Relaxed structures: amorphous Al38Hf33Si29 oxynitride with 45% N

A learned potential made each cell by melting and quenching, and DFT then relaxed it at 0 K.

A cell of the glass, with its volume free (Al16Hf14N28O34Si12), relaxed in r2SCAN+rVV10:
104
Lattice="10.5827 0 0 0 10.5827 0 0 0 10.5827" pbc="T T T"
N 1.229 2.005 0.138
N 1.395 9.963 0.118
N 5.888 5.114 0.282
O 9.269 3.079 0.403
Al 2.803 8.704 0.443
O 1.653 7.261 0.562
Si 0.263 3.324 0.673
O 5.488 7.694 0.714
Si 5.059 3.786 0.99
Si 0.89 0.626 1.165
O 7.333 9.263 1.249
N 3.302 4.052 1.251
N 4.928 0.305 1.385
Al 6.192 6.321 1.563
O 9.786 8.409 1.553
Hf 1.745 5.593 1.709
Al 5.453 9.191 1.678
N 6.157 2.761 1.775
N 9.958 0.544 2.006
Hf 8.243 2.142 1.991
N 3.35 8.9 2.223
Al 2.479 2.715 2.296
N 0.763 3.613 2.338
Al 8.614 9.844 2.387
N 1.952 0.932 2.508
O 8.436 4.096 2.822
Al 9.336 7.299 2.823
O 7.323 0.535 2.911
O 0.006 6.043 2.887
N 7.582 6.6 2.872
O 5.457 5.236 2.984
Hf 5.44 1.372 3.095
O 5.627 8.313 3.24
Si 2.808 10.202 3.213
O 3.082 6.087 3.327
Al 10.065 4.327 3.538
Al 3.832 7.704 3.505
N 3.768 2.854 3.593
Al 7.113 4.934 3.627
N 8.527 8.743 3.934
Hf 0.237 0.888 4.038
Al 4.068 4.632 3.969
Si 7.05 7.839 4.003
N 9.182 2.038 4.109
O 3.9 0.372 4.208
O 1.581 9.617 4.155
O 6.492 2.191 4.826
O 3.757 8.407 5.104
Si 8.05 1.788 5.307
O 1.147 2.321 5.291
Hf 3.141 2.187 5.44
N 10.004 4.782 5.36
N 6.928 4.853 5.433
N 6.457 7.63 5.572
O 10.358 10.339 5.644
Al 8.937 9.265 5.738
N 3.87 4.22 5.826
O 7.787 0.276 5.93
O 10.132 7.848 6.005
Si 8.466 4.675 6.141
O 1.884 6.998 6.063
Si 5.001 8.257 6.107
Al 0.249 6.244 6.192
Hf 1.34 9.014 6.169
N 8.373 2.961 6.639
Hf 6.035 3.153 6.696
N 2.464 0.085 6.835
O 4.583 1.653 6.772
O 5.181 9.736 6.937
Hf 0.203 3.092 7.023
Al 6.506 6.215 6.975
Hf 3.086 5.643 7.111
O 8.413 6.044 7.142
O 4.613 7.039 7.134
O 8.151 8.965 7.307
Si 3.984 0.276 7.466
Al 6.957 10.316 7.547
N 0.987 5.165 7.599
O 1.975 2.587 7.974
N 6.139 4.653 7.974
O 6.749 1.523 8.09
N 10.168 1.41 8.236
O 0.755 9.143 8.284
Al 8.413 7.547 8.363
O 9.561 4.079 8.614
O 6.682 7.186 8.639
Hf 1.374 0.498 8.738
O 3.818 0.595 9.046
Hf 8.557 2.284 8.973
Si 0.058 5.242 9.017
N 3.594 5.188 9.009
O 9.887 6.706 9.23
Si 5.222 4.694 9.348
N 6.293 9.791 9.335
Al 5.421 8.129 9.512
O 3.715 8.439 9.588
Hf 2.728 3.492 9.707
O 8.803 8.92 9.719
N 4.786 3.045 9.941
Hf 5.553 1.112 10.248
Hf 0.096 8.39 10.285
Si 7.645 9.913 10.34
N 0.873 4.713 10.438
N 7.791 1.016 10.566

A cell of the glass, with its volume free (Al15Hf13N27O32Si12), relaxed in r2SCAN+rVV10:
99
Lattice="10.5099 0 0 0 10.5099 0 0 0 10.5099" pbc="T T T"
O 3.33 3.085 0.309
Hf 1.798 10.207 0.255
O 0.417 1.342 0.395
N 6.013 3.886 0.543
N 10.334 5.809 0.546
N 2.988 6.041 0.646
N 3.95 9.337 0.644
Si 8.372 9.48 0.617
N 5.573 1.289 0.727
Si 6.863 2.384 1.19
N 1.522 8.346 1.439
Al 2.897 4.463 1.607
N 6.903 6.547 1.598
O 7.024 9.588 1.573
O 9.567 9.522 1.66
Al 5.28 10.193 1.655
Al 0.699 2.077 2.01
N 1.203 3.854 2.089
Si 10.452 5.01 2.07
O 1.858 0.635 2.155
Hf 3.413 7.737 2.19
Hf 6.455 4.805 2.472
Al 6.995 8 2.683
N 6.965 2.66 2.844
N 4.424 4.268 2.927
N 8.955 4.467 2.898
Hf 0.11 8.381 2.857
O 0.048 6.34 3.132
N 5.305 8.302 3.137
N 9.811 1.796 3.16
O 5.029 0.365 3.323
O 2.858 6.247 3.445
Si 8.555 2.88 3.482
Si 2.107 0.106 3.73
O 8.492 7.788 3.695
N 3.013 9.209 3.794
Hf 4.542 2.271 3.944
Al 8.94 5.973 4.044
Si 4.645 9.397 4.234
Si 3.788 5.244 4.269
N 2.659 1.563 4.417
N 0.626 9.828 4.351
O 7.181 5.541 4.47
Hf 9.806 0.855 4.947
O 8.311 2.509 5.128
O 3.158 3.971 5.123
O 8.315 10.116 5.173
N 4.764 5.711 5.548
Al 1.879 2.872 5.617
O 9.559 6.409 5.665
N 5.308 2.282 5.787
N 4.954 9.53 5.845
Si 6.385 5.874 5.917
O 1.82 7.268 5.884
Hf 8.707 8.313 5.894
Al 1.519 8.947 5.922
O 0.572 1.815 6.179
Al 7.068 2.044 6.325
O 0.96 4.422 6.339
O 6.821 7.437 6.295
Al 0.63 6.232 6.515
Hf 4.559 4 6.848
O 2.34 10.244 6.808
O 10.422 8.807 6.855
Hf 4.297 0.545 7.029
O 6.53 0.488 7.096
O 2.937 2.347 7.136
N 6.524 4.654 7.136
Al 6.272 9.096 7.126
Al 1.446 1.071 7.649
O 8.071 8.984 7.71
O 7.873 2.168 7.947
Al 0.444 4.217 7.995
O 10.333 0.554 8.167
N 0.342 6.079 8.445
Al 9.704 9.429 8.439
O 3.536 4.642 8.575
N 5.241 9.726 8.638
N 5.097 2.427 8.804
O 1.169 2.825 8.759
N 9.401 3.936 8.888
Al 2.938 2.757 8.996
Hf 7.25 3.954 8.992
Hf 6.656 0.852 9.113
O 3.117 7.72 9.105
O 2.591 0.831 9.174
Hf 9.686 1.965 9.462
N 7.894 5.792 9.535
Si 9.553 5.519 9.56
Al 3.958 6.089 9.581
O 0.512 8.982 9.632
Si 4.478 8.595 9.667
N 5.473 7.169 9.765
O 8.551 10.429 9.806
Hf 1.317 7.067 10.223
Si 7.02 6.885 10.441
O 8.145 8.104 10.355
N 7.949 2.249 10.483
Si 4.896 2.702 10.498

A cell of the glass, with its volume free (Al16Hf13N26O33Si11), relaxed in r2SCAN+rVV10:
99
Lattice="10.592 0 0 0 10.592 0 0 0 10.592" pbc="T T T"
N 8.942 1.437 0.107
O 5.013 9.331 0.053
O 2.024 0.038 0.206
Si 8.539 3.078 0.418
O 9.806 4.157 0.51
Hf 1.141 8.693 0.476
O 5.702 1.243 0.569
Al 9.006 9.842 0.664
Al 8.783 7.078 0.806
N 7.567 8.655 0.802
Hf 4.25 2.866 1.199
O 4.971 6.884 1.609
O 9.942 8.36 1.581
Hf 1.203 1.066 1.856
N 3.35 4.549 1.864
Hf 5.755 8.637 2.018
N 8.024 3.288 2.055
O 9.305 0.073 2.248
Hf 7.627 1.279 2.191
O 8.825 6.067 2.283
N 2.993 1.816 2.383
Al 9.727 4.266 2.449
Si 3.792 6.078 2.407
N 2.382 7.254 2.514
N 1.257 9.765 2.601
O 0.747 5.121 2.739
N 0.281 2.628 2.768
N 4.04 9.523 2.756
Al 1.985 3.602 2.917
O 5.745 2.407 2.989
Al 10.123 9.319 3.144
O 6.438 10.455 3.11
Si 2.593 8.868 3.238
Hf 4.518 0.773 3.53
Si 1.227 6.452 3.488
O 0.042 7.551 3.895
N 4.284 5.949 4.039
Hf 8.456 7.002 4.04
Hf 7.152 3.542 4.108
N 6.442 8.02 4.064
O 8.21 1.728 4.175
O 9.231 4.121 4.249
O 6.977 5.592 4.315
Al 9.981 2.24 4.382
O 8.788 9.065 4.354
Si 5.677 6.615 4.642
N 2.458 3.42 4.652
O 2.234 8.851 4.848
Al 6.451 9.754 4.844
O 10.463 0.44 4.854
O 1.63 6.113 5.057
N 4.965 0.171 5.375
O 5.458 3.775 5.608
Hf 3.515 4.749 5.618
Al 1.271 10.091 5.645
O 9.397 6.434 5.742
Al 0.473 7.328 5.816
Al 9.246 10.067 5.835
O 0.088 2.854 6.027
O 2.304 0.763 6.125
Al 1.841 2.472 6.066
O 7.822 3.647 6.211
O 5.499 6.698 6.237
O 7.504 10.276 6.231
Hf 9.589 4.538 6.476
N 0.046 9.054 6.554
Hf 4.274 1.163 7.014
Si 6.36 3.561 6.989
N 3.229 2.922 7.187
N 6.228 1.954 7.506
O 0.743 6.694 7.468
Si 7.338 0.659 7.653
O 8.985 0.841 7.732
N 3.535 5.526 7.68
Si 5.081 6.208 7.75
N 6.247 4.921 8.065
O 8.293 8.062 8.07
N 9.122 4.824 8.422
Hf 10.179 8.164 8.412
Al 2.121 6.335 8.568
Al 2.882 3.832 8.737
N 5.121 7.566 8.717
O 1.067 1.319 8.815
N 3.874 0.124 8.879
N 6.691 10.349 8.931
Si 7.589 4.993 9.147
Al 9.994 0.834 9.217
N 1.528 4.812 9.326
Al 3.852 8.719 9.32
Hf 6.872 8.283 9.404
N 2.207 7.973 9.5
Si 2.503 1.069 9.569
Al 10.451 5.089 9.718
Si 5.386 0.22 9.918
N 10.216 9.662 9.875
N 3.227 2.515 10.075
O 7.347 3.66 10.068
O 7.57 6.313 10.149
O 10.211 6.863 10.205

A cell of the glass, with its volume free (Al14Hf13N26O32Si12), relaxed in r2SCAN+rVV10:
97
Lattice="10.6604 0 0 0 10.6604 0 0 0 10.6604" pbc="T T T"
N 8.005 2.89 0.235
O 8.329 6.267 0.196
O 4.088 5.258 0.294
O 3.146 0.008 0.488
Hf 6.533 4.324 0.582
Si 3.455 3.807 0.758
Al 7.116 7.323 0.851
Si 4.666 6.657 0.955
O 5.731 10.257 1.235
N 3.572 7.821 1.343
Si 7.413 10.299 1.329
Hf 1.284 0.299 1.439
N 4.853 3.025 1.461
Al 0.527 4.682 1.543
O 7.841 8.723 1.512
O 2.163 3.971 1.784
N 6.072 6.097 1.806
Al 10.541 7.892 1.797
Hf 4.365 0.987 1.896
Hf 8.865 2.409 2.023
O 0.048 1.563 2.247
O 0.401 6.271 2.213
N 1.039 9.185 2.479
O 7.211 3.517 2.58
N 7.923 0.58 2.686
N 2.571 1.157 2.941
N 10.119 3.944 2.874
Al 2.694 8.243 2.855
Si 5.699 3.07 3.08
O 9.516 7.825 3.312
N 5.528 1.453 3.541
Hf 1.241 2.819 3.714
Al 6.172 5.756 3.656
O 3.801 9.374 3.75
Hf 10.019 5.691 4.036
O 7.943 5.887 4.033
Si 6.891 0.601 4.106
N 5.231 4.276 4.068
N 1.921 7.455 4.322
Al 2.889 0.094 4.415
O 5.783 7.338 4.367
Hf 0.331 8.757 4.518
O 1.264 4.91 4.694
Hf 7.779 7.837 4.768
N 6.595 9.726 4.933
O 10.642 2.162 4.992
Al 4.937 8.787 5.058
O 2.777 2.728 5.212
Si 2.216 6.142 5.321
O 1.374 10.332 5.318
Al 4.16 3.953 5.464
O 9.179 9.409 5.542
N 7.597 1.41 5.554
O 3.67 5.582 5.624
O 3.987 0.387 5.718
O 10.159 7.202 5.658
O 9.793 4.729 6.167
Al 7.856 10.38 6.225
Hf 9.278 2.684 6.289
O 7.393 3.799 6.398
Si 3.472 1.73 6.485
O 3.985 8.278 6.508
Al 6.388 2.387 6.685
N 7.609 7.166 6.694
N 4.695 2.825 6.822
Al 0.957 0.215 6.974
N 1.774 6.573 6.989
O 10.08 1.099 7.298
Al 0.364 5.415 7.346
Hf 9.324 8.167 7.354
Si 2.899 7.699 7.518
N 2.305 1.277 7.602
Hf 7.887 5.325 7.569
N 0.271 9.422 8.033
N 8.082 9.921 7.976
O 0.976 3.923 8.244
O 6.947 1.7 8.446
N 9.077 3.394 8.389
N 9.708 6.326 8.414
Al 1.954 2.412 8.93
Si 7.033 0.015 9.065
N 2.798 8.3 9.077
Hf 9.853 0.291 9.236
N 6.703 4.47 9.186
O 5.515 10.171 9.164
Si 7.664 3.042 9.254
Si 10.448 3.461 9.402
Al 1.038 8.653 9.521
N 0.374 1.941 9.893
O 3.075 2.969 10.124
Si 9.786 6.174 10.104
Hf 4.242 9.161 10.349
N 8.036 0.112 10.453
N 10.531 4.726 10.533
O 5.628 7.532 10.474
O 10.633 7.536 10.627
O 0.412 9.96 10.551

A cell of the glass, with its volume free (Al16Hf14N28O34Si12), relaxed in r2SCAN+rVV10:
104
Lattice="10.6027 0 0 0 10.6027 0 0 0 10.6027" pbc="T T T"
O 1.148 4.169 0.079
O 5.556 5.896 0.353
Hf 0.961 6.138 0.53
O 7.872 6.886 0.547
N 1.808 1.618 0.649
Hf 9.218 8.414 0.591
O 6.538 3.33 0.65
O 4.662 0.502 0.865
Hf 1.259 10.118 0.855
O 2.786 6.35 1.31
Si 3.325 1.286 1.46
Si 8.972 1.646 1.459
Al 0.861 3.111 1.524
O 0.641 8.278 1.56
O 6.414 9.288 1.557
N 10.011 0.279 1.665
N 9.579 3.221 1.709
Hf 5.153 4.122 1.693
O 4.36 8.095 1.869
N 10.331 5.925 2.152
Hf 6.592 7.052 2.194
N 3.814 2.654 2.277
Al 4.788 9.835 2.309
N 2.901 10.438 2.446
N 7.773 1.116 2.539
Si 9.174 4.699 2.53
N 8.827 8.443 2.716
N 1.693 4.029 2.849
Al 3.434 6.878 2.929
N 7.751 5.474 3.105
Al 8.913 10.296 3.092
N 4.91 5.686 3.157
Al 0.028 7.85 3.212
O 6.075 3.144 3.411
Si 6.613 1.606 3.579
Si 2.706 2.974 3.588
Al 0.765 5.29 3.59
O 5.408 0.433 3.694
O 1.738 1.652 3.916
O 1.65 6.812 3.876
O 6.394 8.161 3.911
Si 2.13 0.058 3.981
O 9.888 4.43 4.183
N 0.934 9.404 4.338
O 3.773 7.91 4.421
Al 8.14 8.322 4.499
Hf 5.35 4.535 4.795
O 9.691 7.128 4.822
Al 8.531 5.271 4.907
N 3.506 3.529 4.978
N 8.693 10.038 4.967
O 6.982 1.583 5.222
N 3.209 0.007 5.37
Hf 5.367 7.837 5.636
Hf 2.183 8.231 5.641
O 7.152 4.532 5.719
Hf 5.15 0.676 5.85
O 10.325 1.095 5.947
Al 10.389 9.903 5.898
O 7.408 7.465 5.997
Al 8.52 1.109 6.077
O 5.304 5.976 6.322
Si 10.03 6.996 6.511
Si 3.293 3.169 6.619
N 9.057 5.63 6.793
N 1.107 6.838 6.812
N 5.898 9.564 6.797
Si 2.483 0.385 6.932
N 4.839 2.474 6.978
O 8.981 2.845 6.989
Al 7.104 5.858 6.996
N 2.044 2.051 7.125
Al 0.143 2.317 7.144
O 3.742 8.205 7.141
N 1.383 9.732 7.105
N 9.694 8.497 7.205
O 3.008 4.459 7.546
O 8.366 0.316 7.685
Si 9.216 4.267 7.849
Hf 7.762 8.865 7.786
Al 1.638 5.441 7.883
N 3.911 0.272 7.972
Si 4.629 9.317 8.005
N 0.339 4.088 8.086
O 7.015 6.916 8.439
Si 4.656 1.782 8.531
Hf 1.028 8.373 8.706
O 0.074 1.52 8.819
N 7.862 4.377 8.973
Al 9.321 0.363 9.246
O 6.126 1.495 9.219
O 2.224 6.479 9.273
Hf 1.667 2.704 9.361
O 3.709 2.592 9.542
N 5.22 8.828 9.488
Al 7.297 2.814 9.803
N 8.095 9.477 9.77
Al 7.092 5.898 9.895
O 10.319 7.156 9.894
O 10.564 9.762 9.854
N 2.434 8.985 10.125
O 8.45 1.556 10.418
Hf 3.772 7.549 10.463
Hf 6.33 10.229 10.458

A cell of the glass, with its volume free (Al16Hf14N28O34Si12), relaxed in r2SCAN+rVV10:
104
Lattice="10.6423 0 0 0 10.6423 0 0 0 10.6423" pbc="T T T"
O 10.46 0.905 0.083
Si 9.386 3.686 0.056
N 4.409 9.774 0.079
O 4.768 1.612 0.215
N 6.054 3.758 0.153
Hf 4.426 7.727 0.311
N 7.099 10.473 0.579
N 0.315 4.184 0.701
Si 5.446 0.192 0.84
Al 10.202 9.986 0.902
N 2.537 6.945 0.965
Si 7.113 8.795 1.097
O 2.182 1.482 1.203
O 0.053 7.04 1.245
N 8.547 2.855 1.324
O 5.085 6.094 1.508
O 1.172 9.429 1.584
Al 6.968 3.638 1.749
O 2.919 4.06 1.792
Al 9.089 6.545 1.902
Si 1.392 7.833 1.907
Hf 3.912 2.266 1.986
O 7.495 5.468 1.978
N 8.258 8.171 2.232
N 5.666 8.469 2.188
Al 1.187 3.671 2.277
N 5.133 0.567 2.487
N 9.771 0.072 2.589
Al 9.327 1.848 2.599
Hf 3.181 5.871 2.768
N 5.696 3.145 3.028
Hf 1.235 0.43 3.097
O 0.332 2.338 3.078
Hf 6.34 6.75 3.203
N 1.906 7.544 3.474
Al 8.686 9.559 3.5
Al 5.501 9.711 3.496
O 9.51 6.152 3.597
Al 6.375 1.431 3.684
O 3.027 1.553 3.766
N 1.534 4.764 3.833
O 7.135 10.384 3.92
O 8.086 2.168 3.952
N 4.751 5.753 4.047
Si 5.296 4.156 4.397
Al 10.56 5.144 4.561
N 1.357 10.233 4.88
N 9.504 8.901 5.029
O 4.803 9.306 5.003
Al 8.979 7.17 5.094
Si 3.785 1.918 5.208
N 3.934 3.567 5.217
N 7.227 6.766 5.221
O 5.38 1.365 5.27
Si 8.14 3.169 5.278
N 6.783 4.155 5.293
Hf 1.256 8.268 5.269
O 9.612 3.869 5.361
Al 2.506 4.644 5.414
O 10.566 6.445 5.87
Si 6.62 5.582 6.303
O 2.401 6.253 6.375
O 2.936 1.513 6.51
Al 9.489 10.016 6.529
O 8.17 2.231 6.601
O 2.872 8.87 6.629
Si 4.549 9.102 6.571
O 1.477 3.938 6.74
O 5.094 5.362 6.823
O 10.46 0.901 6.878
Hf 1.683 0.064 7.07
Hf 6.476 0.942 7.223
N 5.497 7.86 7.271
O 0.197 9.078 7.328
Al 0.953 5.753 7.427
Hf 10.166 2.829 7.556
N 7.99 10.244 7.672
O 7.42 5.296 7.76
N 4.865 10.279 7.828
O 10.058 4.935 7.929
Hf 3.96 6.575 7.856
Al 2.604 3.393 8.17
O 8.747 7.342 8.214
Hf 6.981 8.547 8.444
Si 8.767 5.703 8.586
O 4.208 3.05 8.742
O 1.286 2.438 8.813
O 2.288 5.113 8.788
Al 10.18 8.354 8.821
O 0.622 6.954 8.891
N 6.628 1.68 8.997
O 3.451 8.192 9.116
N 2.247 10.638 9.062
Si 3.724 9.861 9.175
N 9.24 2.713 9.278
O 4.806 6.083 9.581
Si 5.456 2.648 9.705
Hf 8.457 0.715 9.767
N 9.351 9.353 10.057
Al 1.452 1.233 10.175
N 8.688 5.338 10.249
N 6.643 7.84 10.378
Hf 1.228 5.795 10.462
Hf 6.49 5.664 10.591
